Relaxed surfaces of CoZn2Mn9N12 (P-3m1)

Miller indices refer to the conventional cell with roughly a = 5.9 Å, c = 7.2 Å. A slab's termination, or an adsorbate's site, needn't be the most stable one. Unless it was free, the lattice is the bulk crystal's, which may come from another functional.

A (10-11) slab (3 Co, 27 Mn, 36 N and 6 Zn atoms, net moment 33.4 μB), relaxed in r2SCAN with the first 24 atoms held:
72
Lattice="5.8919 0 0 -2.8894 8.8344 0 0 0 24.8281" pbc="T T F"
Mn 2.943 -0.001 11.329
N 1.541 1.535 11.332
N 4.366 1.534 11.334
Mn 0.017 2.938 11.328
Co 2.963 2.938 11.328
N 1.559 4.342 11.323
N 4.385 4.342 11.324
Zn 0.039 5.893 11.338
Mn 2.982 5.877 11.328
N -1.428 7.355 11.328
N 1.518 7.355 11.328
Zn 2.997 8.818 11.319
N 2.964 2.93 13.326
N 2.944 0.001 13.424
Mn 1.48 1.464 13.418
Mn 4.426 1.464 13.418
N 0.016 2.928 13.411
Mn 1.501 4.405 13.414
Mn 4.441 4.404 13.411
N 0.035 5.881 13.418
N 2.981 5.881 13.418
Mn -1.431 7.358 13.421
Mn 1.521 7.359 13.424
N 2.998 8.833 13.509
Zn 0.01 0.017 7.1
Zn 2.963 2.935 7.059
N 1.495 1.485 7.182
N 4.422 1.473 7.244
Mn 0.019 2.955 7.155
N -1.412 4.461 7.229
Mn 2.977 5.883 7.168
N 1.449 7.276 7.24
Mn 0.053 8.814 7.155
N 1.445 4.473 7.286
Co 0.031 5.877 7.284
N -1.377 7.283 7.277
N 0.005 0.011 9.241
Mn 1.488 1.475 9.227
Mn 4.423 1.474 9.221
Mn 1.515 4.394 9.248
Mn 4.431 4.396 9.241
N 0.024 5.863 9.188
Mn -1.439 7.365 9.238
Mn 1.535 7.375 9.239
N 0.018 2.946 9.315
N 2.966 2.943 9.348
N 2.978 5.877 9.321
N 0.057 8.828 9.312
N 4.483 1.404 15.418
N 1.507 4.387 15.404
N 4.437 4.392 15.444
N -1.499 7.431 15.424
N 1.414 1.396 15.45
Mn 0.018 2.931 15.48
Mn 2.981 5.882 15.482
N 1.593 7.433 15.451
Mn 0.054 8.825 15.484
Co 3 8.83 15.506
Zn 2.966 2.943 15.616
Zn 0.033 5.853 15.575
Mn 1.475 1.456 17.538
N 0.015 2.926 17.492
N 2.982 5.888 17.493
Mn 1.522 7.356 17.53
N 0.054 8.824 17.49
Mn 4.425 1.461 17.621
Mn 4.445 4.408 17.574
Mn -1.427 7.352 17.611
N 3.001 8.825 17.557
N 2.959 2.918 17.746
Mn 1.498 4.406 17.657
N 0.038 5.894 17.712

A (10-12) slab (4 Co, 36 Mn, 48 N and 8 Zn atoms, net moment 44 μB), relaxed in r2SCAN with the first 36 atoms held:
96
Lattice="5.8919 0 0 0.0764 12.5015 0 0 0 27.0737" pbc="T T F"
N 1.559 1.301 11.539
N 4.385 1.299 11.54
Mn 1.535 7.616 11.572
Mn 4.487 7.617 11.574
Mn 2.982 2.746 12.057
Zn 0.039 2.757 12.071
N 0.072 8.978 12.148
N 3.02 9.008 12.068
N 1.518 4.139 12.551
N 4.464 4.139 12.551
Mn 1.556 10.39 12.551
Mn 4.502 10.39 12.551
Mn 0.054 5.532 13.046
Zn 2.997 5.52 13.031
N 0.092 11.771 13.034
N 3.04 11.801 12.955
Mn 1.501 0.661 13.531
Mn 4.441 0.661 13.528
N 1.477 6.977 13.564
N 4.544 6.978 13.562
N 0.035 2.051 14.028
N 2.981 2.051 14.028
Co 0.073 8.302 14.028
Mn 3.019 8.302 14.028
Mn 1.521 3.442 14.527
Mn 4.461 3.441 14.525
N 1.495 9.626 14.493
N 4.562 9.627 14.492
N 0.054 4.833 15.021
Mn 0.093 11.072 15.009
Zn 3.042 11.084 15.024
N 2.998 4.803 15.101
Mn 1.536 6.214 15.504
Mn 4.482 6.214 15.504
N 1.575 12.465 15.504
N 4.521 12.465 15.504
Mn 0.029 1.808 7.288
N 1.47 2.946 7.815
N 4.492 2.962 7.803
Mn 2.981 4.195 8.129
Co 0.045 4.173 8.291
N 3.026 10.625 8.308
N 1.471 5.511 8.696
N 4.522 5.493 8.734
Mn 4.364 11.869 8.734
Mn 1.682 11.886 8.809
N 0.019 0.64 8.975
Zn 2.995 6.96 9.042
Mn 0.051 6.913 9.103
N 2.973 0.733 9.243
Mn 1.553 2.102 9.585
Mn 4.413 2.09 9.58
N 1.515 8.269 9.693
N 4.476 8.268 9.657
Mn 3.012 9.66 9.932
Zn 5.94 9.626 9.985
N 0.033 3.503 10.066
N 2.987 3.424 10.166
Mn 1.528 4.876 10.595
Mn 4.456 4.868 10.598
N 1.621 11.105 10.619
N 4.471 11.107 10.62
N 3.004 6.236 11.099
Mn 0.099 12.473 11.062
Co 3.047 12.476 11.073
N 0.048 6.222 11.17
N 3.014 7.63 15.932
N 0.071 7.655 15.869
Zn 0.032 1.322 16.043
Mn 2.984 1.351 15.968
N 1.569 2.806 16.434
N 4.422 2.821 16.402
Mn 1.481 8.932 16.546
Mn 4.584 8.948 16.576
Mn 0.039 4.125 16.895
N 0.1 10.419 16.893
Co 2.996 4.086 16.961
N 3.066 10.452 17.158
N 1.627 5.362 17.418
N 4.375 5.364 17.426
Mn 4.552 11.797 17.448
Mn 1.563 11.775 17.513
N 2.993 0.666 17.872
Mn 3.027 6.852 17.902
N 0.042 0.588 18.111
N 4.417 8.143 18.319
N 1.642 8.157 18.35
Mn 1.544 1.985 18.377
Mn 4.449 1.959 18.459
N 0.061 3.302 18.744
Zn 3.031 9.392 18.847
N 2.997 3.358 18.929
Zn 0.09 7.294 19.031
Mn 1.41 4.626 19.233
Mn 4.564 4.642 19.204
N 0.046 5.636 19.979

A (20-21) slab (5 Co, 45 Mn, 60 N and 10 Zn atoms, net moment 54.6 μB), relaxed in r2SCAN with the first 44 atoms held:
120
Lattice="5.8919 0 0 -2.8528 15.3024 0 0 0 26.3425" pbc="T T F"
N -1.348 12.259 11.146
N 1.477 12.258 11.148
N 0.018 4.551 11.165
N 2.961 4.572 11.247
Mn 1.484 3.13 11.567
Mn 4.424 3.128 11.565
Mn 0.054 10.78 11.562
Zn 2.997 10.762 11.557
N -0.002 1.707 11.965
N 2.944 1.707 11.965
N -1.428 9.358 11.965
N 1.518 9.358 11.965
Mn 1.465 0.286 12.365
Mn 4.404 0.284 12.363
Mn 2.982 7.936 12.368
Zn 0.039 7.954 12.373
N 0.075 14.145 12.683
N 1.559 6.458 12.782
N 4.385 6.458 12.784
N 3.018 14.166 12.765
Mn 0.017 5.109 13.171
Co 2.963 5.109 13.171
Mn -1.41 12.76 13.171
Mn 1.536 12.76 13.171
N 1.541 3.76 13.558
N 4.366 3.76 13.56
N 0.054 11.354 13.577
N 2.998 11.375 13.66
Zn -0.005 2.264 13.969
Mn 2.943 2.282 13.974
Mn -1.431 9.932 13.978
Mn 1.521 9.934 13.98
N 1.461 0.86 14.377
N 4.407 0.86 14.377
N 0.035 8.511 14.377
N 2.981 8.511 14.377
Mn 1.501 7.09 14.777
Mn 4.441 7.088 14.775
Mn 3.019 14.74 14.781
Zn 0.076 14.758 14.786
N 2.964 5.646 15.095
N 0.016 5.667 15.178
N -1.471 13.261 15.197
N 1.596 13.262 15.195
N 2.937 2.778 6.947
N -1.354 10.729 7.241
Zn 3.012 9.521 7.497
Mn 4.303 1.711 7.613
Mn 1.562 1.751 7.668
Mn -0.106 9.411 7.658
N -0.002 0.422 7.789
N 1.545 8.214 7.968
N 2.945 0.399 8.118
N -1.36 8.051 8.145
Mn -1.41 14.355 8.321
Mn 2.966 6.773 8.368
Mn 1.58 14.378 8.428
Zn 2.978 4.009 8.506
Co 0.04 6.796 8.47
N 1.477 5.47 8.842
N 4.52 5.481 8.814
N 0.079 13.035 8.813
N 3.023 13.025 8.855
Mn -1.412 11.568 8.962
Mn 0.034 4.002 9.115
Mn 1.545 11.681 9.163
N 1.475 2.564 9.47
N 4.398 2.578 9.487
N 2.966 10.239 9.515
N 0.054 10.224 9.55
Zn -0.008 1.16 9.886
Mn 1.536 8.802 9.929
Mn 2.93 1.126 10.001
Mn -1.452 8.764 10.007
N 0.052 7.325 10.309
N 1.491 14.955 10.44
N 2.991 7.365 10.453
N -1.331 14.965 10.475
Mn 1.535 5.913 10.767
Mn 4.412 5.9 10.777
Co 0.071 13.598 10.76
Mn 3.053 13.592 10.78
Mn 1.481 4.291 15.569
Mn 4.433 4.302 15.561
Mn 0.074 11.939 15.572
Co 2.999 11.924 15.585
N 2.949 2.847 15.895
N -1.491 10.549 15.882
N 1.587 10.571 15.909
N 0.032 2.904 16.035
Mn 4.392 1.44 16.346
Mn 1.495 1.41 16.404
Zn 0.036 9.103 16.365
Mn 2.989 9.105 16.386
N 0.002 0.014 16.782
N 1.536 7.659 16.812
N 0.02 15.273 16.837
N 4.422 7.625 16.851
Mn -1.427 13.846 17.13
Zn 2.951 6.203 17.279
Mn 0.024 6.248 17.398
Mn 1.515 13.947 17.423
N 4.489 4.749 17.493
N 1.445 4.779 17.537
N 0.035 12.477 17.516
N 2.996 12.502 17.537
Co -0.003 3.437 17.873
Mn 1.54 11.145 17.929
Mn 2.924 3.481 17.989
Mn -1.455 11.168 18.019
N 4.469 2.211 18.247
N 1.468 2.03 18.316
N 2.981 9.674 18.324
N 0.046 9.887 18.463
Mn -1.314 8.457 18.623
Mn 5.713 0.828 18.701
Mn 1.364 8.461 18.682
Zn 2.931 0.739 18.824
N 0.05 7.16 19.041
N 1.616 14.843 19.12

A (10-10) slab (2 Co, 18 Mn, 24 N and 4 Zn atoms, net moment 18.7 μB), relaxed in r2SCAN with the first 20 atoms held:
48
Lattice="5.8919 0 0 0.0367 7.2188 0 0 0 24.508" pbc="T T F"
Mn 1.465 2.419 10.549
Mn 4.404 2.416 10.547
N 1.541 6.092 10.512
N 4.366 6.092 10.514
N 2.927 1.164 11.331
N 5.871 1.212 11.401
Mn 2.943 4.838 11.399
Zn 5.886 4.819 11.4
Mn 1.443 0.023 12.254
Mn 4.389 0.023 12.254
N 1.461 3.632 12.254
N 4.407 3.632 12.254
Zn 2.928 2.445 13.108
Mn 5.872 2.426 13.109
N 2.944 6.052 13.107
N 5.888 6.1 13.177
N 1.382 1.172 13.996
N 4.449 1.172 13.994
Mn 1.458 4.845 13.959
Mn 4.41 4.848 13.961
N 4.129 1.785 7.242
N 1.6 3.482 7.271
Mn 4.372 7.185 7.51
Zn 5.825 2.557 7.711
Mn 2.652 2.367 8.076
N 3.055 6.017 8.179
N 5.806 6.019 8.159
Mn 1.505 4.87 8.677
Mn 4.454 4.864 8.876
N 1.571 1.199 9.008
N 2.96 3.549 9.584
N 5.814 3.521 9.613
Mn 0.096 7.186 9.691
Co 2.959 7.204 9.712
Mn 2.981 0.103 14.778
Co 5.852 0.067 14.811
N 5.905 3.713 14.867
N 2.845 3.699 14.954
N 4.448 6.08 15.513
Mn 1.424 2.427 15.581
Mn 4.34 2.439 15.944
N 5.892 1.253 16.338
N 2.77 1.207 16.396
Mn 5.653 4.935 16.439
Zn 2.936 4.877 16.722
Mn 1.316 0.203 17.03
N 4.548 3.827 17.247
N 1.237 5.645 17.301
